Relaxed crystal structures

CsTaBr6 (F-43m), relaxed in r2SCAN+rVV10:
{"group": "F-43m", "cell": {"a": 10.579}, "sites": [["Cs", "4a", 0, 0, 0], ["Ta", "4c", 0.25, 0.25, 0.25], ["Br", "24g", 0.0117, 0.25, 0.25]]}

CsSnBr3 (Pm-3m), relaxed in r2SCAN+rVV10:
{"group": "Pm-3m", "cell": {"a": 5.773}, "sites": [["Cs", "1a", 0, 0, 0], ["Sn", "1b", 0.5, 0.5, 0.5], ["Br", "3c", 0, 0.5, 0.5]]}

Cs2SbBr6 (Fm-3m), relaxed in r2SCAN+rVV10:
{"group": "Fm-3m", "cell": {"a": 10.78}, "sites": [["Cs", "8c", 0.25, 0.25, 0.25], ["Sb", "4a", 0, 0, 0], ["Br", "24e", 0.2496, 0, 0]]}

TaBr4 (C2/m), relaxed in r2SCAN+rVV10:
{"group": "I2/m", "cell": {"a": 8.653, "b": 7.107, "c": 9.322, "beta": 87.43}, "sites": [["Ta", "4g", 0, 0.2146, 0], ["Br", "4i", -0.0389, 0, 0.2191], ["Br", "4i", -0.0327, 0.5, 0.1885], ["Br", "8j", 0.28, 0.2446, 0.0316]]}

CsAgBr3 (I4/mmm), relaxed in r2SCAN+rVV10:
{"group": "I4/mmm", "cell": {"a": 7.586, "c": 10.81}, "sites": [["Cs", "4d", 0, 0.5, 0.25], ["Ag", "2a", 0, 0, 0], ["Ag", "2b", 0, 0, 0.5], ["Br", "8h", 0.2448, 0.2448, 0], ["Br", "4e", 0, 0, 0.2601]]}

Cs2PtBr5 (P4/mmm), relaxed in r2SCAN+rVV10:
{"group": "P4/mmm", "cell": {"a": 7.392, "c": 5.36}, "sites": [["Cs", "2e", 0, 0.5, 0.5], ["Pt", "1a", 0, 0, 0], ["Br", "1b", 0, 0, 0.5], ["Br", "4j", 0.2377, 0.2377, 0]]}

Cs2PtBr5 (P4/mmm), no spin, relaxed in r2SCAN+rVV10:
{"group": "P4/mmm", "cell": {"a": 7.393, "c": 5.36}, "sites": [["Cs", "2e", 0, 0.5, 0.5], ["Pt", "1a", 0, 0, 0], ["Br", "1b", 0, 0, 0.5], ["Br", "4j", 0.2377, 0.2377, 0]]}

CsSnBr3 (Pnma), relaxed in r2SCAN+rVV10:
{"group": "Pnma", "cell": {"a": 8.195, "b": 11.574, "c": 8.002}, "sites": [["Cs", "4c", 0.0483, 0.25, 0.9865], ["Sn", "4b", 0, 0, 0.5], ["Br", "4c", 0.4999, 0.25, 0.0494], ["Br", "8d", 0.2925, 0.0263, 0.7057]]}

CsGaBr3 (Fm-3m), relaxed in r2SCAN+rVV10:
{"group": "Fm-3m", "cell": {"a": 10.905}, "sites": [["Cs", "8c", 0.25, 0.25, 0.25], ["Ga", "4a", 0, 0, 0], ["Ga", "4b", 0.5, 0.5, 0.5], ["Br", "24e", 0.2349, 0, 0]]}

CsSbBr6 (C2/c), relaxed in r2SCAN+rVV10:
{"group": "C2/c", "cell": {"a": 12.755, "b": 6.665, "c": 12.867, "beta": 101.36}, "sites": [["Cs", "4e", 0, 0.1021, 0.25], ["Sb", "4c", 0.25, 0.25, 0], ["Br", "8f", 0.3508, 0.566, -0.0394], ["Br", "8f", 0.2102, 0.4217, 0.1681], ["Br", "8f", 0.4272, 0.1099, 0.1099]]}

Cs4Ge3Br12 (R-3m), relaxed in r2SCAN+rVV10:
{"group": "R-3m", "cell": {"a": 7.62, "c": 38.239}, "sites": [["Cs", "6c", 0, 0, 0.1254], ["Cs", "6c", 0, 0, 0.3771], ["Ge", "3a", 0, 0, 0], ["Ge", "6c", 0, 0, 0.2412], ["Br", "18h", 0.8428, 0.1572, 0.0378], ["Br", "18h", 0.5042, 0.4958, 0.1251]]}
